Relaxed structures: F-43m ZnS(110) on Pnnm RuAs2(010)

5 cells of ZnS(110) on 6 of RuAs2(010), with [1-11] along [001]; the film is strained by −1.0% and −3.5% in the plane and +1.8% along its normal. The learned potential PET-MAD placed the film on the substrate, for up to three pairs of terminations. DFT then relaxed up to 6 Å on each side of the interface, with the rest of the substrate held and the rest of the film rigid, and the same atoms of each slab alone.

The interface (96 As, 48 Ru, 50 S and 50 Zn atoms), relaxed in r2SCAN+rVV10:
244
Lattice="-8.975 0 0 -2.9917 -10.8549 0 0 0 56" pbc="T T F"
As -8.973 -6.331 6.661
As -5.981 -6.331 6.661
As -2.989 -6.331 6.661
As -8.973 -0.903 6.661
As -5.981 -0.903 6.661
As -2.989 -0.903 6.661
Ru -10.47 -8.066 7.605
Ru -7.478 -8.066 7.605
Ru -4.487 -8.066 7.605
Ru -7.478 -2.639 7.605
Ru -4.487 -2.639 7.605
Ru -1.495 -2.639 7.605
As -8.968 -9.896 8.318
As -5.976 -9.896 8.318
As -2.985 -9.896 8.318
As -8.968 -4.468 8.318
As -5.976 -4.468 8.318
As -2.985 -4.468 8.318
As -10.464 -7.206 9.786
As -7.473 -7.206 9.786
As -4.481 -7.206 9.786
As -7.473 -1.778 9.786
As -4.481 -1.778 9.786
As -1.489 -1.778 9.786
Ru -11.96 -10.845 10.6
Ru -8.969 -10.845 10.6
Ru -5.977 -10.845 10.6
Ru -8.969 -5.418 10.6
Ru -5.977 -5.418 10.6
Ru -2.985 -5.418 10.6
As -10.465 -9.082 11.429
As -7.473 -9.082 11.429
As -4.481 -9.082 11.429
As -7.473 -3.655 11.429
As -4.481 -3.655 11.429
As -1.49 -3.655 11.429
As -8.975 -6.353 12.859
As -5.983 -6.353 12.859
As -2.992 -6.353 12.859
As -8.975 -0.925 12.859
As -5.983 -0.925 12.859
As -2.992 -0.925 12.859
Ru -10.471 -8.141 13.685
Ru -7.479 -8.141 13.685
Ru -4.487 -8.141 13.685
Ru -7.479 -2.714 13.685
Ru -4.487 -2.714 13.685
Ru -1.496 -2.714 13.685
As -8.975 -9.93 14.512
As -5.983 -9.93 14.512
As -2.992 -9.93 14.512
As -8.975 -4.502 14.512
As -5.983 -4.502 14.512
As -2.992 -4.502 14.512
As -10.471 -7.216 15.955
As -7.479 -7.216 15.955
As -4.487 -7.216 15.955
As -7.479 -1.789 15.955
As -4.487 -1.789 15.955
As -1.496 -1.789 15.955
Ru -8.975 -5.427 16.782
Ru -5.983 -5.427 16.782
Ru -2.992 -5.427 16.782
Ru -5.983 0 16.782
Ru -2.992 0 16.782
Ru 0 0 16.782
As -10.471 -9.066 17.609
As -7.479 -9.066 17.609
As -4.487 -9.066 17.609
As -7.479 -3.639 17.609
As -4.487 -3.639 17.609
As -1.496 -3.639 17.609
As -8.975 -6.353 19.051
As -5.983 -6.353 19.051
As -2.992 -6.353 19.051
As -8.975 -0.925 19.051
As -5.983 -0.925 19.051
As -2.992 -0.925 19.051
Ru -10.471 -8.141 19.878
Ru -7.479 -8.141 19.878
Ru -4.487 -8.141 19.878
Ru -7.479 -2.714 19.878
Ru -4.487 -2.714 19.878
Ru -1.496 -2.714 19.878
As -8.975 -9.93 20.705
As -5.983 -9.93 20.705
As -2.992 -9.93 20.705
As -8.975 -4.502 20.705
As -5.983 -4.502 20.705
As -2.992 -4.502 20.705
As -10.471 -7.216 22.148
As -7.479 -7.216 22.148
As -4.487 -7.216 22.148
As -7.479 -1.789 22.148
As -4.487 -1.789 22.148
As -1.496 -1.789 22.148
Ru -8.975 -5.427 22.975
Ru -5.983 -5.427 22.975
Ru -2.992 -5.427 22.975
Ru -5.983 0 22.975
Ru -2.992 0 22.975
Ru 0 0 22.975
As -10.471 -9.066 23.802
As -7.479 -9.066 23.802
As -4.487 -9.066 23.802
As -7.479 -3.639 23.802
As -4.487 -3.639 23.802
As -1.496 -3.639 23.802
As -8.973 -6.365 25.229
As -2.989 -6.359 25.244
As -5.991 -0.964 25.206
As -8.984 -0.941 25.22
As -2.973 -0.94 25.234
As -5.986 -6.348 25.252
Ru -4.481 -2.703 26.047
Ru -10.474 -8.132 26.068
Ru -7.46 -8.143 26.11
Ru -4.502 -8.115 26.069
Ru -7.493 -2.729 26.058
Ru -1.49 -2.723 26.08
As -8.987 -9.935 26.828
As -3.009 -9.909 26.844
As -5.958 -9.936 26.891
As -8.992 -4.529 26.872
As -5.978 -4.485 26.916
As -2.984 -4.5 26.905
As -7.566 -1.699 28.239
As -4.454 -1.699 28.216
As -4.513 -7.135 28.334
As -10.467 -7.216 28.37
As -7.47 -7.103 28.366
As -1.477 -1.812 28.397
Ru -6.03 -0.009 28.989
Ru -5.93 -10.826 29.118
Ru -2.986 -10.749 29.054
Ru -8.984 -5.415 29.146
Ru -2.978 -5.373 29.115
Ru -5.928 -5.258 29.208
As -7.538 -9.153 29.721
As -7.618 -3.612 29.758
As -4.439 -3.419 29.839
As -4.481 -8.977 29.918
As -10.473 -9.17 30.038
As -1.499 -3.682 30.141
Zn -8.948 -6.406 31.505
Zn -8.903 -0.435 31.606
S -2.286 -0.569 31.705
S -2.253 -6.937 31.78
S -7.819 -2.582 31.847
S -7.796 -8.653 31.921
S -5.401 -5.298 31.866
Zn -5.478 -2.954 32.055
Zn -5.487 -9.155 32.152
Zn -3.146 -4.933 32.15
S -11.107 -10.224 33.603
Zn -8.808 -10.124 33.567
Zn -2.753 -7.98 33.745
Zn -8.818 -3.682 33.731
Zn -2.828 -1.469 33.746
S -8.264 -5.88 33.764
S -2.166 -3.673 33.783
S -5.112 -1.49 33.766
Zn -6.008 -6.003 33.939
S -5.029 -8.066 34.046
S -8.172 -9.159 35.633
Zn -8.768 -0.354 35.626
Zn -8.847 -6.944 35.716
S -2.145 -6.947 35.726
S -5.156 -4.76 35.698
Zn -2.853 -4.758 35.712
S -8.145 -2.584 35.666
Zn -5.854 -2.561 35.695
S -2.097 -0.478 35.698
Zn -5.89 -9.203 35.809
S -11.123 -10.205 37.63
Zn -8.831 -10.184 37.63
S -5.139 -8.034 37.63
Zn -2.848 -8.013 37.63
S -8.131 -5.863 37.63
Zn -5.84 -5.842 37.63
Zn -8.831 -3.671 37.63
S -2.148 -3.692 37.63
S -5.139 -1.521 37.63
Zn -2.848 -1.5 37.63
S -8.131 -9.12 39.563
Zn -5.84 -9.098 39.564
Zn -8.831 -6.927 39.564
S -2.148 -6.949 39.563
S -5.139 -4.778 39.563
Zn -2.848 -4.756 39.564
S -8.131 -2.607 39.563
Zn -5.84 -2.585 39.564
Zn -8.831 -0.414 39.564
S -2.148 -0.436 39.563
S -11.123 -10.205 41.497
Zn -8.831 -10.184 41.497
S -5.139 -8.034 41.497
Zn -2.848 -8.013 41.497
S -8.131 -5.863 41.497
Zn -5.84 -5.842 41.497
Zn -8.831 -3.671 41.497
S -2.148 -3.692 41.497
S -5.139 -1.521 41.497
Zn -2.848 -1.5 41.497
S -8.131 -9.12 43.43
Zn -5.84 -9.098 43.431
Zn -8.831 -6.927 43.431
S -2.148 -6.949 43.43
S -5.139 -4.778 43.43
Zn -2.848 -4.756 43.431
S -8.131 -2.607 43.43
Zn -5.84 -2.585 43.431
Zn -8.831 -0.414 43.431
S -2.148 -0.436 43.43
Zn -8.84 -10.195 45.331
Zn -2.856 -8.024 45.331
Zn -5.848 -5.853 45.331
Zn -8.84 -3.682 45.331
Zn -2.856 -1.511 45.331
S -11.136 -10.223 45.386
S -5.152 -8.052 45.386
S -8.144 -5.881 45.386
S -2.161 -3.71 45.386
S -5.152 -1.539 45.386
S -8.133 -9.115 47.26
S -2.15 -6.944 47.26
S -5.142 -4.773 47.26
S -8.133 -2.602 47.26
S -2.15 -0.431 47.26
Zn -5.839 -9.083 47.384
Zn -8.83 -6.912 47.384
Zn -2.847 -4.741 47.384
Zn -5.839 -2.57 47.384
Zn -8.83 -0.399 47.384
Zn -9.047 -10.499 48.787
Zn -3.063 -8.328 48.787
Zn -6.055 -6.157 48.787
Zn -9.047 -3.986 48.787
Zn -3.063 -1.815 48.787
S -11.182 -10.296 49.377
S -5.199 -8.125 49.377
S -8.191 -5.954 49.377
S -2.207 -3.783 49.377
S -5.199 -1.612 49.377

The strained slab of F-43m ZnS(110) alone (50 S and 50 Zn atoms), relaxed in r2SCAN+rVV10:
100
Lattice="-8.975 0 0 -2.9917 -10.8549 0 0 0 30.72" pbc="T T F"
S -8.183 -9.179 6.511
S -2.2 -7.008 6.512
S -5.192 -4.837 6.512
S -8.183 -2.666 6.512
S -2.2 -0.495 6.513
Zn -6.048 -9.383 7.102
Zn -9.04 -7.212 7.102
Zn -3.057 -5.041 7.103
Zn -6.048 -2.87 7.102
Zn -9.04 -0.699 7.102
Zn -8.821 -10.136 8.507
Zn -2.839 -7.966 8.506
Zn -5.831 -5.794 8.507
Zn -8.822 -3.624 8.507
Zn -2.839 -1.453 8.507
S -11.116 -10.169 8.632
S -5.134 -7.997 8.631
S -8.125 -5.827 8.631
S -2.142 -3.656 8.632
S -5.134 -1.485 8.632
S -8.135 -9.105 10.508
S -2.152 -6.934 10.508
S -5.143 -4.763 10.508
S -8.135 -2.592 10.508
S -2.151 -0.421 10.508
Zn -5.839 -9.078 10.558
Zn -8.831 -6.907 10.558
Zn -2.848 -4.736 10.558
Zn -5.84 -2.565 10.558
Zn -8.831 -0.394 10.558
S -11.113 -10.172 12.461
Zn -8.822 -10.15 12.462
S -5.13 -8.001 12.461
Zn -2.839 -7.979 12.462
S -8.122 -5.83 12.461
Zn -5.83 -5.808 12.462
S -2.138 -3.659 12.461
Zn -8.822 -3.637 12.462
S -5.13 -1.488 12.461
Zn -2.839 -1.466 12.462
S -8.122 -9.086 14.395
Zn -5.83 -9.065 14.395
Zn -8.822 -6.894 14.395
S -2.138 -6.915 14.395
S -5.13 -4.744 14.395
Zn -2.839 -4.723 14.395
S -8.122 -2.573 14.395
Zn -5.83 -2.552 14.395
Zn -8.822 -0.381 14.395
S -2.138 -0.402 14.395
S -11.113 -10.172 16.328
Zn -8.822 -10.15 16.328
S -5.13 -8.001 16.328
Zn -2.839 -7.979 16.328
S -8.122 -5.83 16.328
Zn -5.83 -5.808 16.328
S -2.138 -3.659 16.328
Zn -8.822 -3.637 16.328
S -5.13 -1.488 16.328
Zn -2.839 -1.466 16.328
S -8.122 -9.086 18.261
Zn -5.83 -9.065 18.262
Zn -8.822 -6.894 18.262
S -2.138 -6.915 18.261
S -5.13 -4.744 18.261
Zn -2.839 -4.723 18.262
S -8.122 -2.573 18.261
Zn -5.83 -2.552 18.262
Zn -8.822 -0.381 18.262
S -2.138 -0.402 18.261
S -11.126 -10.19 20.217
Zn -8.83 -10.161 20.163
S -5.143 -8.018 20.217
Zn -2.847 -7.99 20.163
S -8.134 -5.847 20.217
Zn -5.838 -5.819 20.163
S -2.151 -3.677 20.217
Zn -8.83 -3.648 20.163
S -5.143 -1.506 20.217
Zn -2.847 -1.477 20.163
S -8.124 -9.081 22.091
S -2.141 -6.91 22.091
S -5.132 -4.739 22.091
S -8.124 -2.568 22.091
S -2.141 -0.397 22.091
Zn -5.829 -9.05 22.215
Zn -8.821 -6.878 22.215
Zn -2.838 -4.708 22.215
Zn -5.829 -2.537 22.215
Zn -8.821 -0.366 22.215
Zn -9.037 -10.466 23.618
Zn -3.054 -8.295 23.618
Zn -6.046 -6.124 23.618
Zn -9.037 -3.953 23.618
Zn -3.054 -1.782 23.618
S -11.173 -10.263 24.209
S -5.19 -8.092 24.209
S -8.181 -5.921 24.209
S -2.198 -3.75 24.209
S -5.19 -1.579 24.209
